Relaxed structures from a DFT study of interstitial O at the Σ11 (113)[1-10] symmetric tilt grain boundary in L12 Al3Sc

They can include metastable forms and reference structures, such as a clean host or a free molecule. Learned potentials proposed many of the starting structures, and made any amorphous part.

A bicrystal and its third vector (Al132OSc44), relaxed in r2SCAN:
177
Lattice="11.5587 0 -0.0001 -2.8897 9.5839 0 -0.0002 0 27.7409" pbc="T T T"
Al 4.334 4.714 -0.001
Al 10.113 4.714 -0.001
Sc 1.445 4.841 -0.001
Sc 7.223 4.844 -0.001
Al 0.03 9.574 -0.001
Al 2.859 9.573 -0.001
Al 5.81 9.577 -0.001
Al 8.638 9.575 -0.001
Al -0.009 2.579 1.353
Al 2.899 2.58 1.353
Al 5.77 2.582 1.354
Al 8.676 2.581 1.353
Al 1.445 7.411 1.384
Al 7.224 7.412 1.384
Sc -1.446 7.403 1.471
Sc 4.336 7.404 1.471
Sc 4.334 0.42 2.614
Sc 10.113 0.42 2.615
Al 1.444 0.471 2.558
Al 7.223 0.472 2.559
Al 0.009 5.197 2.553
Al 2.88 5.198 2.553
Al 5.789 5.197 2.554
Al 8.658 5.197 2.554
Sc 1.444 3.054 3.834
Al 4.334 3.056 3.81
Sc 7.224 3.055 3.838
Al 10.114 3.057 3.81
Al 0.001 7.849 3.848
Al 2.889 7.85 3.849
Al 5.781 7.85 3.852
Al 8.667 7.85 3.851
Sc -1.447 5.667 5.042
Al 1.445 5.668 5.048
Sc 4.336 5.666 5.042
Al 0.001 0.88 5.069
Al 2.888 0.88 5.067
Al 5.781 0.88 5.069
Al 8.667 0.881 5.07
Al 7.223 5.67 5.054
Al -0.001 3.496 6.306
Al 2.891 3.494 6.305
Al 5.779 3.497 6.309
Al 8.668 3.5 6.31
Al -1.448 8.277 6.307
Sc 1.444 8.282 6.296
Al 4.337 8.278 6.308
Sc 7.224 8.285 6.306
Sc 1.442 1.309 7.536
Al 4.334 1.312 7.533
Sc 7.226 1.313 7.538
Al 10.113 1.32 7.534
Al 0 6.091 7.533
Al 2.89 6.094 7.532
Al 5.78 6.098 7.541
Al 8.666 6.096 7.542
Al 1.443 3.92 8.785
Sc 4.333 3.925 8.808
Al 7.224 3.93 8.797
Sc 10.114 3.929 8.812
Al -0.003 8.703 8.755
Al 2.893 8.704 8.755
Al 5.781 8.716 8.778
Al 8.666 8.716 8.778
Al -0.001 1.747 9.998
Al 2.881 1.745 9.989
Al 5.788 1.745 9.991
Al 8.667 1.748 9.999
Al -1.445 6.535 10.043
Sc 1.444 6.519 9.989
Al 4.333 6.535 10.038
Sc 7.224 6.545 10.021
Al 1.445 9.11 11.141
Sc -1.45 9.175 11.229
Sc 4.339 9.174 11.233
Al 0.015 4.393 11.304
Al 2.881 4.402 11.296
Al 5.787 4.408 11.297
Al 8.654 4.399 11.306
Al 7.224 9.128 11.288
Sc 4.334 2.197 12.37
Sc 10.113 2.196 12.388
Al 1.42 2.178 12.48
Al 7.248 2.18 12.48
Al -0.002 7.022 12.497
Al 2.89 7.02 12.496
Al 5.767 7.019 12.513
Al 8.681 7.02 12.512
Al 11.54 0.048 13.87
Al 8.686 0.053 13.87
O 4.333 0.698 13.87
Sc 1.452 4.741 13.87
Sc 7.216 4.747 13.87
Al -1.441 4.895 13.87
Al 4.329 4.857 13.87
Al -0.2 9.472 13.87
Al 3.087 9.474 13.87
Al -0.002 7.022 15.243
Al 2.89 7.02 15.244
Al 5.767 7.018 15.227
Al 8.681 7.021 15.228
Al 1.419 2.177 15.259
Al 7.247 2.18 15.26
Sc 4.333 2.196 15.37
Sc 10.113 2.196 15.351
Al 0.015 4.393 16.436
Al 2.88 4.402 16.444
Al 5.787 4.408 16.442
Al 8.654 4.399 16.433
Al 7.224 9.128 16.451
Sc -1.45 9.175 16.511
Sc 4.339 9.174 16.507
Al 1.445 9.11 16.599
Al -0.001 1.747 17.742
Al 5.787 1.745 17.749
Al 8.667 1.748 17.74
Al -1.445 6.535 17.697
Al 4.333 6.535 17.702
Sc 7.224 6.545 17.719
Al 2.881 1.745 17.75
Sc 1.444 6.519 17.751
Sc 4.333 3.925 18.932
Al 7.224 3.93 18.943
Sc 10.114 3.929 18.928
Al 1.443 3.92 18.955
Al -0.003 8.703 18.985
Al 2.892 8.704 18.985
Al 5.781 8.716 18.962
Al 8.665 8.716 18.961
Sc 1.442 1.309 20.204
Al 4.334 1.312 20.206
Sc 7.225 1.313 20.202
Al 10.112 1.32 20.205
Al 0 6.091 20.207
Al 2.89 6.094 20.208
Al 5.78 6.098 20.199
Al 8.666 6.096 20.198
Al -0.001 3.496 21.434
Al 2.89 3.494 21.434
Al 5.778 3.497 21.431
Al 8.667 3.5 21.43
Al -1.448 8.277 21.433
Sc 1.444 8.282 21.444
Al 4.336 8.277 21.432
Sc 7.224 8.285 21.433
Al 0.001 0.88 22.671
Al 2.887 0.88 22.673
Al 5.781 0.88 22.671
Al 8.667 0.881 22.669
Sc -1.447 5.667 22.698
Al 1.444 5.668 22.692
Sc 4.335 5.666 22.697
Al 7.223 5.67 22.686
Sc 1.444 3.054 23.905
Al 4.334 3.056 23.93
Sc 7.224 3.055 23.902
Al 10.113 3.057 23.93
Al 0 7.849 23.892
Al 2.889 7.85 23.891
Al 5.781 7.85 23.888
Al 8.666 7.85 23.889
Sc 4.334 0.42 25.126
Sc 10.112 0.42 25.124
Al 1.444 0.471 25.181
Al 7.223 0.472 25.181
Al 0.009 5.197 25.187
Al 2.88 5.197 25.186
Al 5.788 5.197 25.186
Al 8.658 5.197 25.186
Sc -1.446 7.403 26.269
Sc 4.336 7.404 26.268
Al -0.01 2.579 26.387
Al 2.898 2.58 26.387
Al 5.769 2.581 26.386
Al 8.676 2.581 26.387
Al 1.444 7.411 26.356
Al 7.224 7.412 26.355

A bicrystal and its third vector (Al66OSc22), relaxed in r2SCAN:
89
Lattice="5.7793 0 0.0002 2.8897 9.5839 0.0001 0.0007 0.0001 27.7912" pbc="T T T"
Al 4.334 4.7 0.001
Sc 7.224 4.834 0.001
Al 5.812 9.566 0.001
Al 8.636 9.566 0.001
Al 2.899 2.575 1.355
Al 5.771 2.574 1.355
Al 7.225 7.404 1.386
Sc 4.335 7.399 1.471
Sc 4.335 0.414 2.616
Al 1.445 0.466 2.565
Al 2.881 5.192 2.556
Al 5.789 5.192 2.556
Sc 1.445 3.048 3.838
Al 4.335 3.051 3.812
Al 2.886 7.842 3.851
Al 5.784 7.842 3.851
Sc 4.335 5.659 5.047
Al 2.889 0.877 5.069
Al 5.78 0.877 5.069
Al 7.224 5.662 5.056
Al 2.892 3.49 6.309
Al 5.778 3.49 6.31
Al 4.335 8.274 6.303
Sc 7.225 8.278 6.3
Sc 1.445 1.307 7.53
Al 4.335 1.31 7.533
Al 2.889 6.089 7.536
Al 5.781 6.089 7.537
Al 1.445 3.924 8.783
Sc 4.335 3.921 8.822
Al 2.894 8.702 8.758
Al 5.776 8.702 8.758
Al 2.877 1.743 9.988
Al 5.794 1.743 9.988
Al 4.335 6.534 10.042
Sc 7.225 6.524 9.997
Al 7.225 9.115 11.145
Sc 4.335 9.17 11.241
Al 2.874 4.41 11.304
Al 5.797 4.41 11.304
Sc 4.335 2.218 12.364
Al 1.446 2.196 12.461
Al 2.894 7.014 12.515
Al 5.777 7.015 12.515
O 4.335 0.768 13.897
Sc 1.446 4.73 13.897
Al 4.335 4.874 13.897
Al 3.037 9.463 13.897
Al 5.634 9.463 13.897
Al 1.446 2.196 15.333
Al 2.894 7.014 15.279
Al 5.777 7.015 15.279
Sc 4.336 2.218 15.43
Al 2.874 4.409 16.49
Al 5.797 4.409 16.49
Al 7.225 9.115 16.65
Sc 4.335 9.17 16.553
Al 2.877 1.742 17.806
Al 5.794 1.742 17.806
Al 4.335 6.534 17.752
Sc 7.225 6.524 17.797
Al 1.446 3.924 19.011
Sc 4.335 3.921 18.972
Al 2.895 8.701 19.036
Al 5.776 8.701 19.036
Sc 1.446 1.307 20.264
Al 4.335 1.309 20.261
Al 2.889 6.089 20.257
Al 5.781 6.089 20.258
Al 2.893 3.49 21.484
Al 5.778 3.489 21.485
Al 4.335 8.274 21.491
Sc 7.225 8.278 21.494
Al 2.89 0.876 22.725
Al 5.781 0.876 22.725
Sc 4.335 5.659 22.747
Al 7.225 5.661 22.738
Al 2.886 7.841 23.943
Al 5.784 7.841 23.943
Sc 1.446 3.047 23.956
Al 4.335 3.05 23.982
Sc 4.336 0.413 25.178
Al 1.446 0.465 25.229
Al 2.881 5.191 25.238
Al 5.79 5.192 25.238
Sc 4.335 7.399 26.322
Al 2.9 2.574 26.439
Al 5.771 2.575 26.439
Al 7.225 7.404 26.408
